Relaxed structures: RhPdO2

Films of RhPdO2 with (10-10) faces were cut to different thicknesses. Each has the bulk's composition, and bare surfaces. The in-plane lattice was held at the bulk's, and all atoms relaxed.

The (10-10) surface of RhPdO2 (R-3m), 3.5 Å film, relaxed in r2SCAN:
16
Lattice="3.0346 0 0 0 18.0974 0 0 0 15.6129" pbc="T T F"
O 0 13.834 6.21
O 1.517 7.942 6.56
O 1.517 4.057 6.714
Pd 1.517 6.054 6.739
Rh 1.517 14.891 6.821
Pd 0 12.182 7.24
Rh 0 3.049 7.555
O 0 10.239 7.704
O 1.517 1.826 7.909
Rh 1.517 9.016 8.058
Pd 1.517 17.98 8.373
Rh 0 15.272 8.792
Pd 0 6.011 8.874
O 0 8.008 8.899
O 0 4.123 9.053
O 1.517 16.328 9.403

The (10-10) surface of RhPdO2 (R-3m), 3.5 Å film, relaxed in PBEsol:
16
Lattice="3.0171 0 0 0 17.9667 0 0 0 15.6129" pbc="T T F"
O 0 13.761 6.202
O 1.509 7.877 6.558
O 1.509 4.007 6.732
Pd 1.509 6 6.741
Rh 1.509 14.812 6.824
Pd 0 12.158 7.29
Rh 0 3.003 7.575
O 0 10.214 7.731
O 1.509 1.764 7.882
Rh 1.509 8.975 8.038
Pd 1.509 17.786 8.323
Rh 0 15.132 8.789
Pd 0 5.978 8.872
O 0 7.971 8.881
O 0 4.101 9.055
O 1.509 16.183 9.411

The (10-10) surface of RhPdO2 (R-3m), 4.4 Å film, relaxed in r2SCAN:
20
Lattice="3.0346 0 0 0 18.0974 0 0 0 16.4839" pbc="T T F"
O 0 13.68 6.196
O 1.517 3.818 6.401
Pd 0 11.839 6.825
Pd 1.517 5.704 7.07
O 1.517 7.592 7.096
O 0 9.911 7.249
Rh 0 2.889 7.271
Rh 1.517 14.212 7.3
Pd 1.517 0 8.242
Rh 1.517 9.049 8.242
O 1.517 16.071 8.191
O 1.517 2.026 8.293
Rh 1.517 3.886 9.183
O 0 8.187 9.235
Rh 0 15.208 9.213
O 1.517 10.505 9.388
Pd 1.517 12.393 9.414
Pd 0 6.258 9.658
O 1.517 14.28 10.083
O 0 4.418 10.287

The (10-10) surface of RhPdO2 (R-3m), 4.4 Å film, relaxed in PBEsol:
20
Lattice="3.0171 0 0 0 17.9667 0 0 0 16.4839" pbc="T T F"
O 0 13.547 6.107
O 1.509 3.745 6.5
Pd 0 11.741 6.794
O 1.509 7.5 7.132
Pd 1.509 5.624 7.16
O 0 9.833 7.238
Rh 1.509 14.103 7.196
Rh 0 2.839 7.384
O 1.509 15.971 8.08
Pd 1.509 0 8.242
Rh 1.509 8.983 8.242
O 1.509 1.995 8.404
Rh 0 15.127 9.1
O 0 8.134 9.246
Rh 1.509 3.864 9.288
Pd 1.509 12.343 9.324
O 1.509 10.467 9.352
Pd 0 6.226 9.69
O 1.509 14.222 9.984
O 0 4.419 10.377

The (10-10) surface of RhPdO2 (R-3m), 5.2 Å film, relaxed in r2SCAN:
24
Lattice="3.0346 0 0 0 18.0974 0 0 0 17.3549" pbc="T T F"
O 1.517 7.862 6.296
O 1.517 4.005 6.484
Pd 1.517 5.995 6.589
Rh 1.517 15.157 6.976
O 0 10.159 7.079
Rh 0 3.067 7.333
Pd 0 12.083 7.517
Rh 1.517 9.056 7.73
O 0 14.069 7.707
O 1.517 2.012 8.249
Pd 1.517 0.003 8.501
O 0 8 8.668
O 1.517 16.13 8.687
Pd 0 6.03 8.854
O 0 4.021 9.106
O 1.517 10.061 9.648
Rh 0 15.074 9.625
Pd 1.517 12.047 9.838
Rh 1.517 2.966 10.022
O 1.517 13.971 10.276
Rh 0 8.973 10.379
Pd 0 0.037 10.766
O 0 2.028 10.871
O 0 16.268 11.059

The (10-10) surface of RhPdO2 (R-3m), 5.2 Å film, relaxed in PBEsol:
24
Lattice="3.0171 0 0 0 17.9667 0 0 0 17.3549" pbc="T T F"
O 1.509 7.775 6.302
O 1.509 3.949 6.473
Pd 1.509 5.916 6.593
Rh 1.509 15.035 7
O 0 10.094 7.087
Rh 0 3.025 7.328
Pd 0 12.005 7.527
Rh 1.509 8.983 7.715
O 0 13.961 7.742
O 1.509 1.995 8.229
Pd 1.509 0.01 8.51
O 0 7.932 8.648
O 1.509 16.024 8.707
Pd 0 5.979 8.845
O 0 3.994 9.126
O 1.509 9.995 9.613
Rh 0 14.973 9.64
Pd 1.509 11.951 9.827
Rh 1.509 2.963 10.027
O 1.509 13.861 10.268
Rh 0 8.921 10.355
Pd 0 0.073 10.762
O 0 2.04 10.882
O 0 16.181 11.053
